Relaxed structures: Pm-3n V3Si(100) on Fm-3m Al(100)

2 cells of V3Si(100) on 5 of Al(100), with [01-1] along [01-3]; the film is strained by −4.8% and −4.8% in the plane and +3.5% along its normal. The learned potential PET-MAD placed the film on the substrate, for up to three pairs of terminations. DFT then relaxed up to 6 Å on each side of the interface, with the rest of the substrate held and the rest of the film rigid, and the same atoms of each slab alone.

The interface (30 Al, 10 Si and 30 V atoms), relaxed in r2SCAN+rVV10:
70
Lattice="2.8127 5.6254 0 -5.6254 2.8127 0 0 0 35.84" pbc="T T F"
Al -1.409 1.403 6.695
Al -4.221 4.216 6.695
Al -1.409 4.216 6.695
Al 1.404 4.216 6.695
Al -1.409 7.028 6.695
Al -2.815 2.811 8.724
Al -0.002 2.811 8.724
Al -2.815 5.624 8.724
Al -0.003 5.624 8.724
Al 2.81 5.624 8.724
Al -1.407 1.406 10.738
Al -4.219 4.219 10.738
Al -1.407 4.219 10.738
Al 1.406 4.219 10.738
Al -1.407 7.031 10.738
Al -2.84 2.835 12.712
Al -0.021 2.79 12.693
Al -2.788 5.645 12.722
Al 0.023 5.61 12.702
Al 2.808 5.616 12.947
Al -1.475 1.7 14.721
Al 1.094 4.118 14.724
Al -3.98 4.314 14.724
Al -1.295 6.752 14.748
Al -1.448 4.221 15.741
Al 2.788 5.605 15.993
Al -3.285 2.829 17.095
Al 0.411 5.588 17.085
Al 0.067 2.397 17.192
Al -2.99 6.018 17.193
V -1.448 4.22 18.396
V 2.773 5.618 18.477
V 0.978 3.945 19.478
V -3.885 4.477 19.476
Si -0.745 2.112 19.707
V 0.318 5.93 19.74
Si -2.164 6.316 19.711
V -3.226 2.501 19.751
V -1.457 4.214 20.823
V 2.765 5.62 20.841
V -1.744 1.774 22.083
V 0.278 2.448 22.063
Si -3.561 3.509 22.092
Si 0.651 4.919 22.085
V -3.19 5.979 22.064
V -1.161 6.654 22.085
V -1.454 4.215 23.273
V 2.763 5.62 23.275
Si -0.751 2.105 24.506
V -3.224 2.487 24.506
V 0.995 3.894 24.506
V -3.904 4.534 24.507
V 0.315 5.94 24.507
Si -2.157 6.324 24.506
V -1.454 4.213 25.711
V 2.765 5.62 25.711
V -1.786 1.759 26.891
V 0.282 2.448 26.896
Si -3.564 3.51 26.87
Si 0.655 4.916 26.87
V -3.193 5.978 26.891
V -1.124 6.667 26.896
V -1.454 4.214 28.16
V 2.765 5.621 28.16
Si -0.753 2.104 29.242
V -3.253 2.572 29.217
V 0.966 3.978 29.217
V -3.88 4.451 29.214
V 0.339 5.857 29.214
Si -2.159 6.323 29.242

The strained slab of Pm-3n V3Si(100) alone (10 Si and 30 V atoms), relaxed in r2SCAN+rVV10:
40
Lattice="2.8127 5.6254 0 -5.6254 2.8127 0 0 0 24" pbc="T T F"
V -1.464 4.214 6.58
V 2.759 5.622 6.58
Si -0.758 2.105 7.758
V -3.241 2.521 7.786
V 0.978 3.928 7.786
V -3.901 4.501 7.783
V 0.319 5.907 7.783
Si -2.165 6.324 7.758
V -1.461 4.215 8.884
V 2.758 5.621 8.884
V -1.768 1.768 10.155
V 0.253 2.442 10.156
Si -3.571 3.511 10.185
Si 0.649 4.918 10.186
V -3.175 5.987 10.156
V -1.153 6.661 10.156
V -1.461 4.214 11.365
V 2.758 5.621 11.365
Si -0.757 2.106 12.596
V -3.23 2.488 12.596
V 0.989 3.894 12.596
V -3.91 4.535 12.597
V 0.309 5.941 12.597
Si -2.163 6.325 12.596
V -1.46 4.214 13.801
V 2.76 5.62 13.801
V -1.792 1.759 14.981
V 0.276 2.449 14.986
Si -3.57 3.511 14.96
Si 0.649 4.917 14.96
V -3.198 5.978 14.981
V -1.13 6.668 14.986
V -1.459 4.215 16.25
V 2.76 5.621 16.25
Si -0.759 2.105 17.332
V -3.259 2.573 17.307
V 0.96 3.979 17.307
V -3.886 4.452 17.304
V 0.333 5.858 17.304
Si -2.165 6.324 17.332

The interface (30 Al, 10 Si and 30 V atoms), relaxed in r2SCAN+rVV10:
70
Lattice="2.8127 5.6254 0 -5.6254 2.8127 0 0 0 36" pbc="T T F"
Al -1.409 1.403 6.508
Al -4.221 4.216 6.508
Al -1.409 4.216 6.508
Al 1.404 4.216 6.508
Al -1.409 7.028 6.508
Al -2.815 2.811 8.538
Al -0.002 2.811 8.538
Al -2.815 5.624 8.538
Al -0.003 5.624 8.538
Al 2.81 5.624 8.538
Al -1.407 1.406 10.552
Al -4.219 4.219 10.552
Al -1.407 4.219 10.552
Al 1.406 4.219 10.552
Al -1.407 7.031 10.552
Al -2.856 2.828 12.521
Al 0.044 2.797 12.521
Al -2.783 5.629 12.537
Al 2.783 5.621 12.537
Al 0 5.625 12.552
Al -1.414 1.445 14.442
Al -1.397 4.181 14.443
Al -4.218 4.219 14.531
Al 1.426 4.123 14.581
Al -1.426 7.128 14.579
Al 0.001 5.629 16.253
Al -0.173 0.181 16.427
Al -2.638 5.445 16.426
Al -3.374 2.351 17.304
Al 0.568 3.285 17.307
V -1.034 5.287 18.726
V 1.038 5.971 18.724
V 0.393 1.047 18.86
V -3.201 4.586 18.859
Si -2.811 7.036 18.915
Si -1.404 2.816 18.975
V -3.514 2.105 19.939
V 0.707 3.528 19.94
V -1.066 1.788 21.236
V -1.742 3.845 21.237
Si -4.217 4.223 21.233
V 2.475 5.239 21.227
Si 0.002 5.629 21.172
V -2.471 6.02 21.227
V -3.512 2.105 22.392
V 0.704 3.528 22.392
V 0.403 1.075 23.625
Si -1.404 2.817 23.638
V -3.211 4.559 23.625
V -0.994 5.298 23.621
V 0.999 5.961 23.621
Si -2.81 7.036 23.64
V -3.513 2.114 24.858
V 0.706 3.52 24.858
Si -4.217 4.223 26.043
Si 0.002 5.629 26.043
V -1.062 1.787 26.052
V -1.747 3.846 26.055
V 2.472 5.252 26.055
V -2.469 6.006 26.052
V -3.513 2.113 27.319
V 0.706 3.519 27.319
V 0.421 1.08 28.43
V -3.232 4.55 28.436
V -0.986 5.299 28.43
V 0.987 5.956 28.436
Si -1.405 2.816 28.45
Si -2.811 7.035 28.45
V -3.515 2.114 29.591
V 0.704 3.52 29.591

The strained slab of Pm-3n V3Si(100) alone (10 Si and 30 V atoms), relaxed in r2SCAN+rVV10:
40
Lattice="2.8127 5.6254 0 -5.6254 2.8127 0 0 0 24" pbc="T T F"
Si -1.404 2.817 6.578
Si -2.811 7.036 6.578
V 0.434 1.086 6.657
V -3.243 4.548 6.657
V -0.972 5.305 6.657
V 0.977 5.954 6.657
V -3.514 2.114 7.623
V 0.705 3.52 7.623
V -1.062 1.79 8.955
V -1.746 3.844 8.956
Si -4.217 4.223 9.002
V 2.473 5.25 8.956
Si 0.002 5.63 9.002
V -2.468 6.009 8.955
V -3.513 2.114 10.159
V 0.706 3.52 10.159
V 0.4 1.075 11.362
Si -1.404 2.817 11.369
V -3.208 4.56 11.362
V -1.007 5.294 11.363
V 1.011 5.966 11.363
Si -2.81 7.036 11.369
V -3.513 2.114 12.596
V 0.706 3.521 12.596
V -1.062 1.787 13.791
V -1.747 3.846 13.793
Si -4.217 4.224 13.782
V 2.472 5.252 13.793
Si 0.002 5.63 13.782
V -2.469 6.006 13.791
V -3.513 2.114 15.058
V 0.706 3.52 15.058
V 0.421 1.081 16.168
Si -1.405 2.816 16.189
V -3.232 4.55 16.175
V -0.986 5.3 16.168
V 0.987 5.957 16.175
Si -2.811 7.035 16.189
V -3.515 2.114 17.329
V 0.704 3.521 17.329
